Relaxed surfaces of Ba2MgSi2O7 (P-421m)

Miller indices refer to the conventional cell with roughly a = 8.2 Å, c = 5.4 Å. A slab's termination, or an adsorbate's site, needn't be the most stable one. Unless it was free, the lattice is the bulk crystal's, which may come from another functional.

A (101) slab (12 Ba, 6 Mg, 42 O and 12 Si atoms), relaxed in r2SCAN with the first 34 atoms held:
72
Lattice="8.2133 0 0 0 9.8432 0 0 0 30.665" pbc="T T F"
O 7.058 2.766 12.427
Si 2.981 4.906 12.355
O 5.262 7.695 12.438
O 3.468 3.355 12.518
Ba 6.86 9.802 12.729
Ba 2.754 8.574 13.409
O 7.574 5.178 13.62
O 1.155 0.838 13.7
O 2.951 5.767 13.712
Si 7.087 3.627 13.783
Mg 4.107 2.553 14.201
O 4.746 0.69 14.278
O 5.703 3.617 14.652
O 0 2.967 14.827
Ba 5.46 6.315 14.901
Si 1.126 1.747 15.025
O 6.617 8.972 15.309
O 2.51 2.55 15.356
Si 5.233 9.775 15.64
Ba 1.353 5.207 15.764
O 4.107 8.556 15.838
O 1.597 7.906 16.013
O 0.639 0.989 16.387
Mg 0 8.97 16.464
Si 2.981 7.896 16.882
O 5.262 0.842 16.965
O 7.058 5.756 16.953
O 3.468 6.345 17.045
Ba 6.86 2.949 17.256
Ba 2.754 1.72 17.936
O 7.574 8.168 18.147
O 1.155 3.828 18.227
O 2.951 8.757 18.238
Si 7.087 6.617 18.31
O 6.596 9.66 8.08
Ba 7.052 7.267 8.263
O 1.019 7.678 9.206
Si 6.908 0.727 9.347
O 7.45 2.24 9.274
O 4.922 7.553 9.761
Mg 4.202 9.277 9.955
O 5.537 0.76 10.317
O 8.066 9.802 10.329
Ba 5.532 3.422 10.521
Si 1.057 8.631 10.467
O 2.441 9.505 10.695
O 6.647 5.936 10.794
Si 5.258 6.744 11.125
Ba 1.217 2.271 11.222
O 4.112 5.568 11.324
O 1.559 4.837 11.579
Mg 0.054 6.007 11.926
O 0.671 7.899 11.89
Mg 4.161 5.516 18.739
O 4.778 3.624 18.775
O 5.666 6.685 19.086
O 0.005 5.955 19.341
Ba 5.324 9.252 19.443
Si 1.151 4.779 19.54
O 2.54 5.587 19.87
O 6.548 2.018 19.97
Ba 1.425 8.1 20.144
Si 5.163 2.892 20.198
O 1.431 0.92 20.348
O 3.959 1.721 20.336
Mg 0.095 2.245 20.71
O 0.815 3.97 20.904
Si 2.802 0.953 21.318
O 3.343 9.282 21.391
O 5.126 3.844 21.459
Ba 2.945 4.256 22.402
O 2.49 1.863 22.585

A (001) slab (8 Ba, 4 Mg, 28 O and 8 Si atoms), relaxed in r2SCAN:
48
Lattice="8.2133 0 0 0 8.2133 0 0 0 26.5402" pbc="T T F"
Ba 2.78 1.327 8.281
Ba 5.433 6.887 8.281
O 5.178 1.071 9.195
O 3.035 7.142 9.195
O 0.738 1.554 9.638
O 2.552 3.369 9.638
O 5.661 4.845 9.638
O 7.475 6.659 9.638
O 0 4.107 9.785
Si 1.094 3.013 10.312
Si 7.119 5.201 10.312
Mg 0 0 10.563
Mg 4.107 4.107 10.563
Si 5.236 1.129 10.81
Si 2.977 7.084 10.81
O 4.107 0 11.339
O 6.622 0.65 11.508
O 4.757 2.515 11.508
O 3.457 5.698 11.508
O 1.591 7.563 11.508
O 1.131 2.976 11.928
O 7.083 5.237 11.928
Ba 6.859 2.752 13.21
Ba 1.355 5.461 13.21
Ba 2.752 1.355 13.331
Ba 5.461 6.859 13.331
O 5.237 1.131 14.612
O 2.976 7.083 14.612
O 0.65 1.591 15.032
O 2.515 3.457 15.032
O 5.698 4.757 15.032
O 7.563 6.622 15.032
O 0 4.107 15.201
Si 1.129 2.977 15.73
Si 7.084 5.236 15.73
Mg 0 0 15.977
Mg 4.107 4.107 15.977
Si 5.201 1.094 16.228
Si 3.013 7.119 16.228
O 4.107 0 16.755
O 6.659 0.738 16.903
O 4.845 2.552 16.903
O 3.369 5.661 16.903
O 1.554 7.475 16.903
O 1.071 3.035 17.346
O 7.142 5.178 17.346
Ba 6.887 2.78 18.26
Ba 1.327 5.433 18.26

A (102) slab (16 Ba, 8 Mg, 56 O and 16 Si atoms), relaxed in r2SCAN with the first 48 atoms held:
96
Lattice="8.2133 0 0 0 17.2993 0 0 0 29.0133" pbc="T T F"
O 4.746 5.484 12.162
O 5.262 12.726 12.219
Ba 1.353 17.254 12.203
Si 7.087 8.448 12.453
Mg 4.107 7.302 12.575
O 6.617 3.707 12.749
O 7.574 9.987 12.702
O 2.951 10.532 12.944
O 1.597 2.494 13.149
O 4.107 3.167 13.15
Ba 6.86 14.684 13.051
Si 1.126 6.309 13.159
Si 5.233 4.395 13.278
O 0 7.537 13.288
O 5.703 8.21 13.288
Ba 2.754 13.32 13.386
O 7.058 0.173 13.494
O 3.468 0.717 13.736
O 2.51 6.997 13.689
Mg 0 3.402 13.863
Si 2.981 2.257 13.985
Ba 5.46 10.75 14.235
O 1.155 15.278 14.219
O 0.639 5.22 14.276
O 4.746 14.984 14.737
O 5.262 4.927 14.795
Ba 1.353 9.455 14.778
Si 7.087 0.649 15.028
Mg 4.107 16.802 15.151
O 7.574 2.188 15.277
O 6.617 13.208 15.324
O 2.951 2.733 15.519
Ba 6.86 6.885 15.627
O 1.597 11.994 15.725
O 4.107 12.667 15.726
Si 1.126 15.809 15.735
O 5.703 0.411 15.864
Si 5.233 13.896 15.854
O 0 17.038 15.863
Ba 2.754 5.521 15.962
O 7.058 9.673 16.07
O 3.468 10.217 16.312
O 2.51 16.497 16.265
Mg 0 12.903 16.438
Si 2.981 11.757 16.56
Ba 5.46 2.951 16.811
O 1.155 7.479 16.794
O 0.639 14.721 16.852
Ba 7.032 13.332 8.163
O 6.615 15.746 8.551
O 1.057 13.615 9.098
O 4.862 13.23 9.6
Ba 1.322 7.91 9.953
Si 6.933 16.317 9.998
O 6.775 11.639 10.195
O 7.442 0.518 10.304
Mg 4.239 14.854 10.272
O 1.62 10.247 10.628
O 4.256 10.848 10.629
Si 1.091 14.177 10.57
Si 5.304 12.104 10.7
Ba 6.904 5.381 10.774
O 8.111 15.359 10.765
O 7.117 7.878 10.94
O 2.472 14.974 11.033
O 5.561 16.081 10.95
O 3.35 8.452 11.216
Mg 0.087 11.262 11.305
Si 3.057 10.062 11.401
O 1.047 5.85 11.611
Ba 5.538 1.259 11.843
O 0.722 13.102 11.757
Ba 1.432 1.646 17.17
O 4.829 7.103 17.256
O 5.153 14.355 17.403
Si 7.164 10.143 17.613
Mg 4.194 8.943 17.708
O 7.457 11.753 17.797
O 6.579 5.231 17.98
O 1.455 4.123 18.063
O 3.011 12.327 18.073
O 4.004 4.846 18.248
Ba 2.797 14.824 18.239
Si 1.198 8.101 18.314
Si 5.197 6.027 18.443
O 0.149 9.357 18.384
O 5.726 9.958 18.385
O 3.335 2.387 18.71
Mg 0.132 5.351 18.741
O 2.668 8.566 18.818
Si 2.826 3.888 19.015
Ba 5.428 12.294 19.06
O 0.755 6.975 19.413
O 5.163 6.59 19.916
O 2.508 4.458 20.463
Ba 2.925 6.873 20.851

A (201) slab (16 Ba, 8 Mg, 56 O and 16 Si atoms), relaxed in r2SCAN with the first 48 atoms held:
96
Lattice="8.2133 0 0 0 13.608 0 0 0 30.7873" pbc="T T F"
O 2.951 13.366 12.226
O 7.574 12.78 12.336
O 6.617 3.312 12.666
Si 5.233 4.179 12.712
Si 7.087 11.371 13.005
O 0.639 5.424 13.064
Ba 5.46 0.67 13.165
Ba 6.86 7.562 13.231
O 4.107 3.095 13.303
O 1.597 2.54 13.685
O 5.262 5.478 13.658
Mg 0 3.693 13.756
Mg 4.107 10.497 13.756
O 5.703 11.65 13.828
O 1.155 8.713 13.855
O 0 11.096 14.21
Ba 2.754 6.629 14.282
Ba 1.353 13.521 14.348
O 4.746 8.766 14.449
Si 2.981 2.82 14.507
Si 1.126 10.012 14.801
O 2.51 10.879 14.847
O 3.468 1.411 15.177
O 7.058 0.825 15.287
O 2.951 4.083 15.5
O 7.574 3.497 15.61
O 6.617 7.637 15.941
Si 5.233 8.504 15.986
Si 7.087 2.089 16.28
O 0.639 9.75 16.339
Ba 5.46 4.996 16.439
Ba 6.86 11.887 16.506
O 4.107 7.42 16.578
O 5.262 9.803 16.932
Mg 4.107 1.215 17.031
O 1.597 6.866 16.959
Mg 0 8.019 17.031
O 5.703 2.368 17.102
O 1.155 13.039 17.129
O 0 1.813 17.484
Ba 1.353 4.238 17.622
Ba 2.754 10.954 17.556
O 4.746 13.092 17.723
Si 2.981 7.145 17.782
Si 1.126 0.729 18.076
O 2.51 1.596 18.121
O 3.468 5.736 18.451
O 7.058 5.151 18.561
O 5.028 1.171 8.313
O 5.892 5.933 9.183
O 7.32 8.448 9.278
O 6.562 12.729 9.431
Si 5.293 0.186 9.518
Ba 6.574 3.348 9.686
Ba 5.507 10.238 9.838
Si 6.661 7.138 9.932
O 4.05 12.67 9.921
O 1.588 11.793 10.44
Mg 8.073 12.552 10.526
Mg 4.232 6.15 10.558
O 0.942 4.128 10.678
O 5.45 1.207 10.795
O 7.909 6.536 10.913
Ba 2.838 2.314 11.011
O 5.441 7.662 10.962
Ba 1.229 9.113 10.976
Si 3.024 12.173 11.134
O 4.643 4.382 11.204
O 2.334 6.446 11.218
Si 0.954 5.544 11.442
O 3.583 10.747 11.765
O 7.144 10.198 11.905
O 3.037 8.318 18.883
O 7.69 7.769 19.022
Si 5.061 12.972 19.346
O 0.536 0.526 19.584
O 6.441 12.07 19.569
Si 7.131 6.343 19.653
Ba 6.945 2.594 19.776
Ba 5.336 9.403 19.811
O 1.334 10.854 19.825
O 3.802 11.98 19.874
O 1.344 3.701 19.992
O 5.049 0.78 20.109
Mg 0.126 12.367 20.229
Mg 3.967 5.964 20.261
O 5.695 6.723 20.347
O 8.157 5.846 20.866
Ba 1.401 8.278 20.949
Si 2.554 11.378 20.855
Ba 2.468 1.56 21.101
Si 1.186 4.722 21.269
O 2.455 5.788 21.356
O 3.214 10.068 21.51
O 1.785 12.583 21.604
O 0.921 3.737 22.474
